Relaxed structures: Fm-3m Mg2Sn(111) on P3221 SiO2(10-10)

4 cells of Mg2Sn(111) on 3 of SiO2(10-10), with [10-1] along [1-210]; the film is strained by +2.3% and −2.1% in the plane and +0.1% along its normal. The learned potential PET-MAD placed the film on the substrate, for up to three pairs of terminations. DFT then relaxed up to 6 Å on each side of the interface, with the rest of the substrate held and the rest of the film rigid, and the same atoms of each slab alone.

The interface (48 Mg, 90 O, 45 Si and 24 Sn atoms), relaxed in r2SCAN+rVV10:
207
Lattice="4.874 0 0 0 16.1483 0 0 0 57.6" pbc="T T F"
O 4.473 4.505 7.026
O 4.473 9.888 7.026
O 4.473 15.271 7.026
Si 4.843 3.753 8.277
Si 4.843 9.136 8.277
Si 4.843 14.519 8.277
O 4.135 2.419 8.819
O 4.135 7.802 8.819
O 4.135 13.184 8.819
O 1.075 4.196 9.373
O 1.075 9.578 9.373
O 1.075 14.961 9.373
O 2.128 1.178 9.963
O 2.128 6.56 9.963
O 2.128 11.943 9.963
Si 3.595 1.794 10.208
Si 3.595 7.177 10.208
Si 3.595 12.559 10.208
Si 1.16 5.38 10.484
Si 1.16 10.763 10.484
Si 1.16 16.146 10.484
O 4.555 0.599 10.715
O 4.555 5.982 10.715
O 4.555 11.364 10.715
O 3.562 2.972 11.311
O 3.562 8.355 11.311
O 3.562 13.738 11.311
O 1.696 4.76 11.868
O 1.696 10.143 11.868
O 1.696 15.526 11.868
Si 2.619 3.579 12.471
Si 2.619 8.961 12.471
Si 2.619 14.344 12.471
O 1.676 2.396 13.035
O 1.676 7.778 13.035
O 1.676 13.161 13.035
O 3.544 4.193 13.636
O 3.544 9.575 13.636
O 3.544 14.958 13.636
O 4.529 1.19 14.204
O 4.529 6.573 14.204
O 4.529 11.956 14.204
Si 1.132 1.794 14.43
Si 1.132 7.177 14.43
Si 1.132 12.56 14.43
Si 3.569 0 14.73
Si 3.569 5.383 14.73
Si 3.569 10.765 14.73
O 2.092 0.604 14.956
O 2.092 5.987 14.956
O 2.092 11.37 14.956
O 1.107 2.984 15.524
O 1.107 8.367 15.524
O 1.107 13.75 15.524
O 4.112 4.779 16.122
O 4.112 10.161 16.122
O 4.112 15.544 16.122
Si 0.173 3.588 16.691
Si 0.173 8.971 16.691
Si 0.173 14.354 16.691
O 4.112 2.398 17.259
O 4.112 7.781 17.259
O 4.112 13.164 17.259
O 1.107 4.193 17.857
O 1.107 9.575 17.857
O 1.107 14.958 17.857
O 2.092 1.19 18.425
O 2.092 6.573 18.425
O 2.092 11.956 18.425
Si 3.569 1.794 18.651
Si 3.569 7.177 18.651
Si 3.569 12.56 18.651
Si 1.132 0 18.951
Si 1.132 5.383 18.951
Si 1.132 10.765 18.951
O 4.529 0.604 19.177
O 4.529 5.987 19.177
O 4.529 11.37 19.177
O 3.544 2.984 19.745
O 3.544 8.367 19.745
O 3.544 13.75 19.745
O 1.675 4.779 20.343
O 1.675 10.161 20.343
O 1.675 15.544 20.343
Si 2.61 3.588 20.912
Si 2.61 8.971 20.912
Si 2.61 14.354 20.912
O 1.675 2.398 21.48
O 1.675 7.781 21.48
O 1.675 13.164 21.48
O 3.544 4.193 22.078
O 3.544 9.575 22.078
O 3.544 14.958 22.078
O 4.529 1.19 22.646
O 4.529 6.573 22.646
O 4.529 11.956 22.646
Si 1.132 1.794 22.872
Si 1.132 7.177 22.872
Si 1.132 12.56 22.872
Si 3.577 0 23.177
Si 3.566 5.389 23.156
Si 3.574 10.771 23.16
O 2.094 0.593 23.387
O 2.087 5.98 23.377
O 2.095 11.367 23.382
O 1.127 2.97 23.986
O 1.041 8.343 23.986
O 1.045 13.671 24.063
O 4.108 4.75 24.528
O 4.177 10.218 24.542
O 4.174 15.55 24.56
Si 0.095 3.515 25.098
Si 0.012 8.882 25.112
Si 4.87 14.23 25.162
O 3.745 7.786 25.438
O 3.994 2.299 25.524
O 3.725 13.119 25.521
O 1.585 6.595 26.337
O 0.873 4.058 26.42
O 0.802 9.248 26.464
O 2.508 0.417 26.573
O 0.762 14.589 26.604
Si 3.055 7.181 26.772
O 2.834 10.827 26.838
Si 3.764 12.13 26.818
Si 3.629 1.546 26.91
O 0.509 11.797 26.919
O 3.945 5.785 27.096
Si 0.727 5.508 27.183
Si 1.344 10.426 27.429
O 0.08 0.817 27.51
Si 1.328 15.927 27.49
O 3.046 2.572 28.001
O 3.019 8.119 28.031
O 3.547 12.975 28.179
Mg 0.683 13.327 28.392
Mg 3.353 4.422 28.538
Sn 1.068 5.748 29.727
Mg 2.504 1.857 29.769
Mg 3.116 8.72 29.816
Sn 0.801 10.598 30.024
Sn 2.163 15.173 30.025
Mg 3.155 12.349 30.06
Sn 0.175 3.096 30.709
Mg 4.823 0.207 31.2
Mg 2.792 4.52 31.542
Mg 0.568 8.066 31.457
Mg 2.905 7.434 33.179
Mg 0.394 11.403 33.235
Mg 2.681 15.393 33.354
Mg 0.357 3.343 33.458
Sn 0.351 0.631 34.272
Sn 2.788 4.668 34.272
Sn 0.351 8.706 34.272
Sn 2.788 12.743 34.272
Mg 2.788 1.962 35.247
Mg 0.351 5.999 35.247
Mg 2.788 10.036 35.247
Mg 0.351 14.073 35.247
Mg 0.353 0.647 37.19
Mg 2.79 4.684 37.19
Mg 0.353 8.721 37.19
Mg 2.79 12.758 37.19
Sn 2.788 1.977 38.167
Sn 0.351 6.014 38.167
Sn 2.788 10.051 38.167
Sn 0.351 14.088 38.167
Mg 0.351 3.307 39.143
Mg 2.788 7.345 39.143
Mg 0.351 11.382 39.143
Mg 2.788 15.419 39.143
Mg 2.79 1.992 41.086
Mg 0.353 6.029 41.086
Mg 2.79 10.066 41.086
Mg 0.353 14.103 41.086
Sn 0.351 3.323 42.063
Sn 2.788 7.36 42.063
Sn 0.351 11.397 42.063
Sn 2.788 15.434 42.063
Mg 0.351 0.616 43.038
Mg 2.788 4.653 43.038
Mg 0.351 8.69 43.038
Mg 2.788 12.727 43.038
Mg 0.353 3.338 44.982
Mg 2.79 7.375 44.982
Mg 0.353 11.412 44.982
Mg 2.79 15.449 44.982
Sn 0.351 0.631 45.959
Sn 2.788 4.668 45.959
Sn 0.351 8.706 45.959
Sn 2.788 12.743 45.959
Mg 2.791 1.955 46.965
Mg 0.354 5.992 46.965
Mg 2.791 10.03 46.965
Mg 0.354 14.066 46.965
Mg 0.355 0.629 48.846
Mg 2.792 4.667 48.846
Mg 0.355 8.704 48.846
Mg 2.792 12.741 48.846
Sn 2.785 1.97 49.938
Sn 0.348 6.008 49.938
Sn 2.785 10.045 49.938
Sn 0.348 14.082 49.938
Mg 0.348 3.295 50.585
Mg 2.785 7.332 50.585
Mg 0.348 11.369 50.585
Mg 2.785 15.406 50.585

The strained slab of Fm-3m Mg2Sn(111) alone (48 Mg and 24 Sn atoms), relaxed in r2SCAN+rVV10:
72
Lattice="4.874 0 0 0 16.1483 0 0 0 34.56" pbc="T T F"
Mg 2.755 1.771 6.808
Mg 0.32 5.808 6.807
Mg 2.756 9.844 6.806
Mg 0.318 13.883 6.807
Sn 0.314 3.096 7.462
Sn 2.752 7.133 7.463
Sn 0.315 11.171 7.462
Sn 2.751 15.207 7.463
Mg 2.756 4.435 8.55
Mg 0.317 0.399 8.551
Mg 0.318 8.473 8.55
Mg 2.754 12.51 8.551
Mg 0.319 3.114 10.428
Mg 2.755 7.151 10.428
Mg 0.318 11.188 10.429
Mg 2.755 15.225 10.429
Sn 0.314 0.402 11.44
Sn 2.751 4.439 11.44
Sn 0.314 8.476 11.44
Sn 2.751 12.513 11.44
Mg 2.751 1.732 12.416
Mg 0.314 5.769 12.416
Mg 2.751 9.806 12.416
Mg 0.314 13.843 12.416
Mg 0.316 0.417 14.359
Mg 2.753 4.454 14.359
Mg 0.316 8.491 14.359
Mg 2.753 12.528 14.359
Sn 2.751 1.747 15.336
Sn 0.314 5.784 15.336
Sn 2.751 9.822 15.336
Sn 0.314 13.859 15.336
Mg 0.314 3.078 16.311
Mg 2.751 7.115 16.311
Mg 0.314 11.152 16.311
Mg 2.751 15.189 16.311
Mg 2.753 1.763 18.255
Mg 0.316 5.8 18.255
Mg 2.753 9.837 18.255
Mg 0.316 13.874 18.255
Sn 0.314 3.093 19.232
Sn 2.751 7.13 19.232
Sn 0.314 11.167 19.232
Sn 2.751 15.204 19.232
Mg 0.314 0.386 20.207
Mg 2.751 4.423 20.207
Mg 0.314 8.46 20.207
Mg 2.751 12.498 20.207
Mg 0.316 3.108 22.15
Mg 2.753 7.145 22.15
Mg 0.316 11.182 22.15
Mg 2.753 15.22 22.15
Sn 0.314 0.402 23.127
Sn 2.751 4.439 23.127
Sn 0.314 8.476 23.127
Sn 2.751 12.513 23.127
Mg 2.754 1.726 24.133
Mg 0.317 5.763 24.133
Mg 2.754 9.8 24.133
Mg 0.317 13.837 24.133
Mg 0.318 0.4 26.015
Mg 2.755 4.437 26.015
Mg 0.318 8.474 26.015
Mg 2.755 12.511 26.015
Sn 2.747 1.741 27.106
Sn 0.31 5.778 27.106
Sn 2.747 9.815 27.106
Sn 0.31 13.852 27.106
Mg 0.311 3.065 27.753
Mg 2.748 7.102 27.753
Mg 0.311 11.139 27.753
Mg 2.748 15.176 27.753

The interface (48 Mg, 90 O, 45 Si and 24 Sn atoms), relaxed in r2SCAN+rVV10:
207
Lattice="4.874 0 0 0 16.1483 0 0 0 56" pbc="T T F"
O 0.984 3.945 6.629
O 0.984 9.328 6.629
O 0.984 14.711 6.629
O 2.753 0.761 6.867
O 2.753 6.143 6.867
O 2.753 11.526 6.867
Si 1.468 5.165 7.418
Si 1.468 10.547 7.418
Si 1.468 15.93 7.418
Si 3.839 1.584 7.636
Si 3.839 6.967 7.636
Si 3.839 12.349 7.636
O 0.406 1.032 7.725
O 0.406 6.415 7.725
O 0.406 11.797 7.725
O 3.558 2.802 8.58
O 3.558 8.185 8.58
O 3.558 13.568 8.58
O 1.97 4.863 8.982
O 1.97 10.246 8.982
O 1.97 15.629 8.982
Si 2.636 3.586 9.678
Si 2.636 8.969 9.678
Si 2.636 14.352 9.678
O 1.626 2.469 10.253
O 1.626 7.852 10.253
O 1.626 13.235 10.253
O 3.572 4.16 10.864
O 3.572 9.543 10.864
O 3.572 14.926 10.864
O 4.532 1.18 11.387
O 4.532 6.563 11.387
O 4.532 11.946 11.387
Si 1.129 1.802 11.632
Si 1.129 7.185 11.632
Si 1.129 12.568 11.632
Si 3.569 0 11.933
Si 3.569 5.383 11.933
Si 3.569 10.765 11.933
O 2.092 0.604 12.159
O 2.092 5.987 12.159
O 2.092 11.37 12.159
O 1.107 2.984 12.727
O 1.107 8.367 12.727
O 1.107 13.75 12.727
O 4.112 4.779 13.325
O 4.112 10.161 13.325
O 4.112 15.544 13.325
Si 0.173 3.588 13.893
Si 0.173 8.971 13.893
Si 0.173 14.354 13.893
O 4.112 2.398 14.462
O 4.112 7.781 14.462
O 4.112 13.164 14.462
O 1.107 4.193 15.06
O 1.107 9.575 15.06
O 1.107 14.958 15.06
O 2.092 1.19 15.628
O 2.092 6.573 15.628
O 2.092 11.956 15.628
Si 3.569 1.794 15.854
Si 3.569 7.177 15.854
Si 3.569 12.56 15.854
Si 1.132 0 16.154
Si 1.132 5.383 16.154
Si 1.132 10.765 16.154
O 4.529 0.604 16.38
O 4.529 5.987 16.38
O 4.529 11.37 16.38
O 3.544 2.984 16.948
O 3.544 8.367 16.948
O 3.544 13.75 16.948
O 1.675 4.779 17.546
O 1.675 10.161 17.546
O 1.675 15.544 17.546
Si 2.61 3.588 18.114
Si 2.61 8.971 18.114
Si 2.61 14.354 18.114
O 1.675 2.398 18.683
O 1.675 7.781 18.683
O 1.675 13.164 18.683
O 3.544 4.193 19.281
O 3.544 9.575 19.281
O 3.544 14.958 19.281
O 4.529 1.19 19.849
O 4.529 6.573 19.849
O 4.529 11.956 19.849
Si 1.132 1.794 20.075
Si 1.132 7.177 20.075
Si 1.132 12.56 20.075
Si 3.569 0 20.375
Si 3.569 5.383 20.375
Si 3.569 10.765 20.375
O 2.092 0.604 20.601
O 2.092 5.987 20.601
O 2.092 11.37 20.601
O 1.107 2.984 21.169
O 1.107 8.367 21.169
O 1.107 13.75 21.169
O 4.131 4.789 21.768
O 4.084 10.135 21.759
O 4.145 15.579 21.768
Si 0.198 9.005 22.347
Si 0.161 14.345 22.317
Si 0.199 3.607 22.355
O 4.061 13.139 22.753
O 4.148 2.442 22.971
O 4.175 7.883 23.101
O 1.174 9.695 23.413
O 1.143 4.244 23.512
O 1.078 14.848 23.542
O 2.094 1.065 23.837
O 2.046 12.077 23.977
O 2.199 6.567 24.206
Si 3.534 12.644 24.192
Si 3.511 1.73 24.269
Si 3.647 7.231 24.475
Si 1.099 10.895 24.5
Si 1.122 16.128 24.524
O 4.47 0.494 24.743
Si 1.199 5.38 24.651
O 4.467 11.428 24.722
O 4.62 6.024 24.926
O 3.591 13.938 25.172
O 3.216 2.811 25.423
O 3.535 8.354 25.689
O 1.608 10.227 25.869
O 1.715 15.67 26.007
O 1.689 4.732 26.096
O 0.762 2.201 26.247
Si 2.616 14.292 26.433
Si 2.035 3.085 26.527
Si 2.263 8.951 26.596
O 1.607 13.097 26.643
O 1.245 7.717 26.783
Mg 0.381 0.752 27.421
Mg 1.622 5.956 27.661
Mg 4.67 8.449 27.952
Mg 1.596 12.684 28.458
Sn 4.067 14.399 28.826
Sn 2.547 2.24 28.964
Sn 2.127 9.976 29.084
Sn 4.111 6.061 29.225
Mg 4.868 3.463 29.93
Mg 1.772 15.762 29.947
Mg 4.296 11.511 29.976
Mg 1.77 7.383 30.233
Mg 2.045 2.294 31.924
Mg 4.285 14.361 31.894
Mg 4.312 6.218 32.036
Mg 1.975 10.22 32.041
Sn 4.373 3.545 32.967
Sn 1.937 7.582 32.967
Sn 4.373 11.619 32.967
Sn 1.937 15.656 32.967
Mg 4.373 0.838 33.943
Mg 1.936 4.875 33.943
Mg 4.373 8.912 33.943
Mg 1.936 12.95 33.943
Mg 4.375 3.56 35.886
Mg 1.938 7.597 35.886
Mg 4.375 11.634 35.886
Mg 1.938 15.672 35.886
Sn 4.373 0.854 36.863
Sn 1.937 4.891 36.863
Sn 4.373 8.928 36.863
Sn 1.937 12.965 36.863
Mg 1.936 2.184 37.838
Mg 4.373 6.221 37.838
Mg 1.936 10.258 37.838
Mg 4.373 14.295 37.838
Mg 4.375 0.869 39.782
Mg 1.938 4.906 39.782
Mg 4.375 8.943 39.782
Mg 1.938 12.98 39.782
Sn 1.937 2.199 40.759
Sn 4.373 6.236 40.759
Sn 1.937 10.274 40.759
Sn 4.373 14.311 40.759
Mg 4.373 3.53 41.734
Mg 1.936 7.567 41.734
Mg 4.373 11.604 41.734
Mg 1.936 15.641 41.734
Mg 1.938 2.215 43.677
Mg 4.375 6.252 43.677
Mg 1.938 10.289 43.677
Mg 4.375 14.326 43.677
Sn 4.373 3.545 44.654
Sn 1.937 7.582 44.654
Sn 4.373 11.619 44.654
Sn 1.937 15.656 44.654
Mg 4.376 0.832 45.66
Mg 1.939 4.869 45.66
Mg 4.376 8.906 45.66
Mg 1.939 12.943 45.66
Mg 4.377 3.543 47.542
Mg 1.94 7.58 47.542
Mg 4.377 11.617 47.542
Mg 1.94 15.654 47.542
Sn 4.37 0.847 48.633
Sn 1.933 4.884 48.633
Sn 4.37 8.921 48.633
Sn 1.933 12.958 48.633
Mg 1.933 2.172 49.28
Mg 4.37 6.209 49.28
Mg 1.933 10.246 49.28
Mg 4.37 14.283 49.28
